Relaxed point defects in BiYS2Se (R3m)

Each is one defect in a periodic cell, named by the atoms that it adds and removes. Nearby atoms may have rearranged, and its site needn't be the most stable one. Unless it was free, the lattice is the bulk crystal's, which may come from another functional.

Y in place of one S atom (Bi10S19Se10Y11, charge +4, atomic moments summing to 0.5 μB), relaxed in r2SCAN+rVV10:
50
Lattice="-10.0826 3.4927 0 -4.0331 -4.657 -9.3904 -6.0496 -5.8212 9.3904" pbc="T T T"
S -13.876 -1.305 -9.293
Bi -11.97 -2.443 -7.31
Bi -5.928 -5.871 -7.167
Bi -7.967 -2.339 -7.199
Se -11.955 -0.069 -5.775
Se -13.993 -3.596 -5.728
Se -9.956 -3.576 -5.699
Se -5.918 -3.508 -5.676
S -16.082 -4.801 -2.989
S -12.051 -4.717 -3.026
S -8.012 -4.715 -3.008
S -14.046 -1.174 -3.032
S -9.995 -1.11 -3.012
S -5.955 -1.126 -3.006
Y -5.974 -5.89 -1.81
Y -10.046 -5.837 -1.759
Y -12.03 -2.353 -1.808
Y -7.989 -2.345 -1.798
Y -14.019 -5.836 -1.68
Y -4.013 -2.386 -1.721
Y -18.015 -5.855 -1.591
Y -10.014 1.046 -1.545
Y -5.893 1.036 -1.549
S -7.99 -7.051 -0.087
S -10.01 -3.52 -0.088
S -5.968 -3.544 -0.078
S -16.059 -7.072 -0.017
S -14.015 -3.519 -0.034
S -12.016 -0.037 -0.022
S -7.965 -0.042 -0.023
S -11.999 -6.905 0.086
S -4.042 -0.122 0.126
Bi -8.027 -4.676 1.516
Bi -16.073 -4.796 1.905
Bi -12.139 -4.587 1.867
Bi -14.004 -1.114 1.891
Bi -10.089 -1.171 1.954
Bi -5.901 -1.181 2.039
Bi -9.945 -8.272 2.074
Se -5.975 -5.855 3.325
Se -10.012 -5.813 3.357
Se -8.045 -2.435 3.398
Se -12.076 -2.316 3.537
Se -14.041 -5.748 3.591
Se -3.967 -2.406 3.644
Y -7.983 -4.771 5.039
S -7.938 -6.879 6.627
S -9.832 -3.659 6.612
S -6.105 -3.704 6.591
Y -7.959 -4.705 8.381

Y in place of one Se atom (Bi10S20Se9Y11, charge +1, atomic moments summing to 1.4 μB), loosely relaxed in r2SCAN+rVV10:
50
Lattice="-10.0826 3.4927 0 -4.0331 -4.657 -9.3904 -6.0496 -5.8212 9.3904" pbc="T T T"
Bi -8.035 -2.298 -7.475
Bi -12.068 -2.174 -7.275
Se -10.049 -3.484 -5.857
Se -14.103 -3.497 -5.825
Se -6.03 -3.468 -5.848
Y -12.104 0.036 -4.541
S -14.004 -1.089 -3.057
S -10.196 -1.081 -3.07
S -16.158 -4.665 -3.012
S -8.072 -4.683 -3.021
S -12.097 -4.623 -2.982
S -2.013 -1.284 -3.017
S -6 -1.183 -2.98
Y -8.03 -2.357 -1.779
Y -6.085 -5.866 -1.738
Y -18.16 -5.815 -1.708
Y -14.13 -5.817 -1.733
Y -10.092 -5.846 -1.732
Y -12.093 -2.409 -1.58
Y -4.094 -2.295 -1.547
Y -10.008 1.197 -1.511
S -12.148 -6.977 -0.081
S -10.042 -3.482 -0.068
S -6.062 -3.534 -0.086
S -14.116 -3.429 -0.083
S -8.085 -0.139 -0.079
S -16.126 -6.991 -0.02
S -8.043 -6.972 -0.049
S -12.092 -0.008 0.031
S -3.998 0.005 -0.038
Bi -12.11 -4.678 1.92
Bi -8.056 -4.689 1.955
Bi -14.119 -1.208 1.978
Bi -10.047 -1.157 1.973
Bi -6.058 -1.161 1.996
Bi -1.999 -1.161 2.005
Bi -9.956 -8.218 2.08
Bi -16.259 -4.756 2.075
Se -14.092 -5.829 3.53
Se -10.088 -5.813 3.523
Se -12.104 -2.363 3.518
Se -4.041 -2.339 3.54
Se -6.072 -5.846 3.555
Se -8.052 -2.344 3.55
S -14.161 -3.516 6.449
S -10.11 -3.509 6.402
S -6.065 -3.514 6.387
Y -12.116 -4.657 7.691
Y -8.073 -4.596 7.679
S -6.092 -5.802 9.36

Y in place of one Se atom (Bi10S20Se9Y11, charge +3), loosely relaxed in r2SCAN+rVV10:
50
Lattice="-10.0826 3.4927 0 -4.0331 -4.657 -9.3904 -6.0496 -5.8212 9.3904" pbc="T T T"
Bi -12.046 -2.176 -7.522
Bi -8.076 -2.315 -7.425
Se -14.013 -3.384 -5.857
Se -10.129 -3.419 -5.879
Se -5.967 -3.426 -5.878
Y -12.1 -0.032 -4.413
S -16.115 -4.643 -3.037
S -8.046 -4.635 -3.037
S -2.023 -1.356 -3.013
S -6.013 -1.212 -2.959
S -13.975 -1.095 -2.994
S -10.236 -1.11 -2.999
S -12.1 -4.603 -2.95
Y -18.157 -5.83 -1.82
Y -14.13 -5.814 -1.77
Y -10.064 -5.814 -1.78
Y -6.077 -5.834 -1.755
Y -8.034 -2.352 -1.726
Y -12.104 -2.434 -1.47
Y -4.113 -2.289 -1.485
Y -10.005 1.182 -1.494
S -16.092 -6.989 -0.06
S -8.035 -6.99 -0.1
S -12.012 -7.055 -0.031
S -14.182 -3.51 0.001
S -10.038 -3.477 0.007
S -6.084 -3.53 -0.03
S -8.064 -0.065 0.001
S -3.98 0.029 -0.032
S -12.11 -0.021 0.091
Bi -10.15 -8.11 1.757
Bi -16.242 -4.75 1.838
Bi -8.065 -4.685 1.998
Bi -12.128 -4.624 2.015
Bi -6.05 -1.176 2.025
Bi -2.008 -1.161 2.022
Bi -10.029 -1.141 2.025
Bi -14.121 -1.192 2.058
Se -6.117 -5.965 3.536
Se -10.099 -5.894 3.505
Se -14.205 -5.807 3.51
Se -8.032 -2.35 3.589
Se -12.091 -2.341 3.604
Se -4.024 -2.326 3.596
S -6.069 -3.493 6.348
S -14.164 -3.566 6.435
S -10.078 -3.499 6.378
Y -8.067 -4.648 7.611
Y -12.083 -4.681 7.651
S -6.061 -5.785 9.322

Y in place of one Se atom (Bi10S20Se9Y11, charge -1), loosely relaxed in r2SCAN+rVV10:
50
Lattice="-10.0826 3.4927 0 -4.0331 -4.657 -9.3904 -6.0496 -5.8212 9.3904" pbc="T T T"
Bi -8.036 -2.288 -7.461
Bi -12.072 -2.134 -7.145
Se -14.14 -3.528 -5.808
Se -10.018 -3.517 -5.829
Se -6.065 -3.482 -5.831
Y -12.108 0.011 -4.619
S -14.025 -1.105 -3.056
S -10.164 -1.097 -3.091
S -16.191 -4.676 -3.012
S -8.082 -4.701 -3.03
S -12.106 -4.64 -2.989
S -2.012 -1.267 -3.035
S -5.995 -1.175 -2.976
Y -8.038 -2.366 -1.8
Y -10.094 -5.85 -1.709
Y -6.09 -5.878 -1.731
Y -14.156 -5.819 -1.717
Y -18.159 -5.814 -1.646
Y -12.083 -2.403 -1.62
Y -4.075 -2.304 -1.583
Y -10.014 1.192 -1.547
S -12.184 -6.963 -0.114
S -8.052 -6.94 -0.063
S -10.043 -3.484 -0.091
S -6.051 -3.532 -0.115
S -14.097 -3.401 -0.138
S -8.09 -0.17 -0.127
S -16.127 -7.005 -0.041
S -12.077 -0.002 -0.007
S -4.005 -0.004 -0.048
Bi -12.107 -4.719 1.913
Bi -8.049 -4.707 1.932
Bi -14.14 -1.217 1.937
Bi -10.059 -1.139 1.949
Bi -6.057 -1.131 1.98
Bi -1.972 -1.135 1.991
Bi -9.888 -8.238 2.222
Bi -16.276 -4.774 2.292
Se -10.076 -5.758 3.538
Se -12.115 -2.362 3.479
Se -8.059 -2.333 3.518
Se -4.035 -2.337 3.495
Se -14.017 -5.855 3.587
Se -6.049 -5.762 3.583
S -14.152 -3.495 6.444
S -10.119 -3.507 6.397
S -6.06 -3.516 6.41
Y -12.123 -4.638 7.71
Y -8.076 -4.6 7.685
S -6.126 -5.822 9.324

Y in place of one Se atom (Bi10S20Se9Y11, charge -3), loosely relaxed in r2SCAN+rVV10:
50
Lattice="-10.0826 3.4927 0 -4.0331 -4.657 -9.3904 -6.0496 -5.8212 9.3904" pbc="T T T"
Bi -7.942 -2.339 -7.469
Bi -12.094 -1.853 -7.138
Se -5.992 -3.57 -5.856
Se -9.963 -3.456 -5.903
Se -14.289 -3.606 -5.806
Y -12.099 0.015 -4.548
S -8.042 -4.659 -3.075
S -10.16 -1.1 -3.075
S -12.091 -4.608 -3.038
S -5.988 -1.201 -3.001
S -14.028 -1.116 -3.045
S -16.268 -4.73 -2.872
Y -14.117 -5.848 -1.769
Y -10.066 -5.82 -1.763
Y -8.034 -2.356 -1.792
Y -6.088 -5.867 -1.739
Y -12.099 -2.413 -1.598
Y -4.074 -2.302 -1.578
Y -10.02 1.183 -1.526
Y -18.115 -5.834 -1.261
S -12.098 -6.942 -0.167
S -15.859 -7.14 -0.12
S -8.062 -6.71 -0.068
S -10.044 -3.467 -0.143
S -6.044 -3.502 -0.133
S -14.113 -3.447 -0.149
S -8.084 -0.142 -0.131
S -0.255 -0.096 -0.057
S -4.024 -0.017 -0.095
S -12.107 -0.041 -0.028
Bi -12.1 -4.748 1.897
Bi -8.049 -4.628 1.958
Bi -14.214 -1.236 1.96
Bi -2.037 -1.195 2.031
Bi -10.124 -1.123 1.978
Bi -6.09 -1.075 1.981
Bi -9.683 -8.349 2.111
Bi -16.535 -4.946 2.238
Se -13.979 -5.909 3.505
Se -10.047 -5.722 3.482
Se -12.179 -2.398 3.479
Se -4.147 -2.368 3.515
Se -8.087 -2.214 3.547
Se -6.1 -5.68 3.57
S -10.067 -3.526 6.302
S -8.071 -7.078 6.352
S -5.935 -3.573 6.552
S -14.161 -3.405 6.569
Y -12.082 -4.638 7.65
Y -8.057 -4.596 7.673

Y in place of one Se atom (Bi10S20Se9Y11, charge +2, atomic moments summing to 0.7 μB), loosely relaxed in r2SCAN+rVV10:
50
Lattice="-10.0826 3.4927 0 -4.0331 -4.657 -9.3904 -6.0496 -5.8212 9.3904" pbc="T T T"
Bi -8.024 -2.283 -7.449
Bi -12.015 -2.207 -7.279
Se -5.901 -3.424 -5.87
Se -14.065 -3.473 -5.818
Se -10.026 -3.498 -5.837
Y -12.112 -0.015 -4.475
S -16.141 -4.676 -3.015
S -8.068 -4.673 -3.04
S -12.121 -4.618 -2.973
S -2.02 -1.336 -3.026
S -6.01 -1.202 -2.965
S -13.985 -1.099 -3.032
S -10.238 -1.103 -3.038
Y -18.164 -5.853 -1.76
Y -10.101 -5.828 -1.771
Y -6.074 -5.848 -1.777
Y -8.043 -2.361 -1.76
Y -14.134 -5.843 -1.734
Y -12.107 -2.43 -1.52
Y -4.103 -2.295 -1.518
Y -10.009 1.186 -1.498
S -12.09 -7.018 -0.06
S -8.036 -6.981 -0.089
S -6.079 -3.549 -0.071
S -16.106 -7.004 -0.012
S -14.174 -3.474 -0.034
S -10.059 -3.506 -0.034
S -8.083 -0.133 -0.047
S -3.989 0.005 -0.024
S -12.102 -0.016 0.057
Bi -9.957 -8.085 1.899
Bi -16.341 -4.681 1.88
Bi -12.159 -4.633 1.966
Bi -8.07 -4.624 1.988
Bi -14.105 -1.17 2.013
Bi -6.021 -1.17 2.002
Bi -10.046 -1.148 1.989
Bi -1.966 -1.131 2.007
Se -6.1 -5.89 3.518
Se -14.231 -5.795 3.493
Se -10.108 -5.813 3.51
Se -12.108 -2.348 3.562
Se -8.037 -2.321 3.577
Se -4.01 -2.318 3.566
S -14.162 -3.559 6.438
S -10.097 -3.522 6.394
S -6.067 -3.517 6.375
Y -12.103 -4.676 7.685
Y -8.069 -4.638 7.657
S -6.07 -5.798 9.354

Y in place of one Se atom (Bi10S20Se9Y11, charge -2, atomic moments summing to 0.7 μB), loosely relaxed in r2SCAN+rVV10:
50
Lattice="-10.0826 3.4927 0 -4.0331 -4.657 -9.3904 -6.0496 -5.8212 9.3904" pbc="T T T"
Bi -8.003 -2.319 -7.47
Bi -12.078 -2.034 -7.065
Se -6.032 -3.525 -5.853
Se -14.205 -3.553 -5.813
Se -9.975 -3.495 -5.842
Y -12.101 0.022 -4.573
S -10.166 -1.101 -3.065
S -16.199 -4.687 -2.99
S -8.065 -4.675 -3.036
S -12.1 -4.629 -3.012
S -2.021 -1.255 -3.018
S -5.991 -1.182 -2.982
S -14.03 -1.105 -3.042
Y -8.036 -2.35 -1.787
Y -6.085 -5.874 -1.734
Y -14.138 -5.834 -1.731
Y -10.082 -5.841 -1.732
Y -18.145 -5.82 -1.582
Y -12.1 -2.412 -1.609
Y -4.078 -2.303 -1.573
Y -10.015 1.195 -1.533
S -16.046 -7.039 -0.086
S -12.142 -6.958 -0.132
S -8.049 -6.877 -0.084
S -10.047 -3.481 -0.111
S -6.054 -3.519 -0.117
S -14.114 -3.433 -0.139
S -8.09 -0.142 -0.119
S -4.009 -0.003 -0.063
S -0.111 -0.016 -0.078
S -12.092 -0.019 -0.014
Bi -12.11 -4.735 1.9
Bi -8.053 -4.681 1.927
Bi -14.181 -1.226 1.943
Bi -1.991 -1.158 1.994
Bi -10.093 -1.133 1.96
Bi -6.075 -1.105 1.984
Bi -9.801 -8.281 2.21
Bi -16.354 -4.843 2.326
Se -10.062 -5.74 3.508
Se -12.149 -2.379 3.472
Se -4.079 -2.351 3.487
Se -8.077 -2.292 3.521
Se -13.996 -5.898 3.561
Se -6.082 -5.727 3.573
S -10.1 -3.518 6.367
S -6.027 -3.526 6.425
S -14.155 -3.479 6.46
Y -12.11 -4.635 7.696
Y -8.061 -4.598 7.685

Bi in place of one S atom (Bi11S19Se10Y10, charge -1), loosely relaxed in r2SCAN+rVV10:
50
Lattice="-10.0826 3.4927 0 -4.0331 -4.657 -9.3904 -6.0496 -5.8212 9.3904" pbc="T T T"
Bi -14.094 -1.175 -9.297
Bi -8.038 -2.368 -7.41
Bi -12.094 -2.338 -7.368
Se -9.905 -3.585 -5.778
Se -14.101 -3.513 -5.788
Se -6.024 -3.467 -5.789
Se -12.056 -0.006 -5.81
S -12.081 -4.674 -2.95
S -16.044 -4.6 -3.012
S -10.088 -1.289 -3.011
S -14.099 -1.151 -2.954
S -6.057 -1.158 -2.957
S -8.053 -4.682 -2.925
Y -10.096 1.055 -1.855
Y -18.061 -5.772 -1.849
Y -14.095 -5.799 -1.664
Y -10.077 -5.838 -1.673
Y -6.025 -5.801 -1.675
Y -12.114 -2.354 -1.681
Y -8.048 -2.349 -1.684
Y -4.035 -2.314 -1.688
S -16.118 -6.98 -0.029
S -12.082 -6.985 -0.015
S -8.026 -6.992 -0.028
S -14.118 -3.507 -0.003
S -10.074 -3.485 0.005
S -6.031 -3.489 -0.02
S -12.095 -0.011 -0.04
S -8.093 -0.02 -0.046
S -4.036 0.017 -0.025
Bi -16.143 -4.685 1.937
Bi -10.088 -1.122 1.942
Bi -10.062 -8.172 2.016
Bi -12.077 -4.647 1.987
Bi -8.097 -4.638 1.985
Bi -6.011 -1.166 1.999
Bi -14.15 -1.146 1.965
Bi -1.974 -1.142 2.03
Se -6.072 -5.856 3.517
Se -14.109 -5.828 3.527
Se -12.116 -2.291 3.514
Se -8.085 -2.288 3.524
Se -10.081 -5.643 3.609
Se -4.158 -2.434 3.595
S -8.098 -6.982 6.388
S -14.123 -3.503 6.373
S -6.07 -3.48 6.409
S -10.191 -3.433 6.408
Y -8.17 -4.601 7.57
Y -12.144 -4.656 7.714

Bi in place of one Se atom (Bi11S20Se9Y10, charge -1), relaxed in r2SCAN+rVV10:
50
Lattice="-10.0826 3.4927 0 -4.0331 -4.657 -9.3904 -6.0496 -5.8212 9.3904" pbc="T T T"
Bi -8.045 -2.311 -7.467
Bi -12.088 -2.263 -7.33
Se -14.146 -3.525 -5.85
Se -10.034 -3.513 -5.87
Se -6.083 -3.502 -5.853
Bi -12.086 0.008 -5.332
S -16.17 -4.657 -2.979
S -8.071 -4.692 -2.982
S -12.1 -4.647 -3.005
S -6.023 -1.171 -2.985
S -14.114 -1.148 -2.966
S -10.086 -1.143 -2.971
Y -8.048 -2.348 -1.75
Y -18.16 -5.819 -1.68
Y -14.129 -5.805 -1.728
Y -10.099 -5.828 -1.713
Y -6.059 -5.842 -1.701
Y -12.097 -2.351 -1.701
Y -4.047 -2.32 -1.669
Y -10.054 1.175 -1.64
S -12.174 -6.938 -0.08
S -10.058 -3.499 -0.051
S -14.046 -3.444 -0.079
S -8.054 -0.11 -0.076
S -16.133 -6.991 -0.028
S -8.062 -6.972 -0.027
S -6.039 -3.51 -0.037
S -12.079 0.001 -0.019
S -4.03 0.003 -0.019
Bi -12.108 -4.672 1.895
Bi -8.066 -4.669 1.939
Bi -14.119 -1.19 1.922
Bi -10.068 -1.153 1.925
Bi -6.056 -1.145 1.929
Bi -16.185 -4.69 2.047
Bi -2.005 -1.159 1.961
Bi -10.027 -8.168 2.064
Se -14.062 -5.832 3.522
Se -10.088 -5.762 3.525
Se -6.037 -5.774 3.532
Se -12.097 -2.339 3.487
Se -8.061 -2.324 3.508
Se -4.041 -2.337 3.496
S -14.132 -3.492 6.43
S -10.107 -3.496 6.42
S -6.062 -3.5 6.423
S -8.063 -6.992 6.462
Y -12.117 -4.659 7.687
Y -8.074 -4.623 7.699
S -6.064 -5.815 9.377
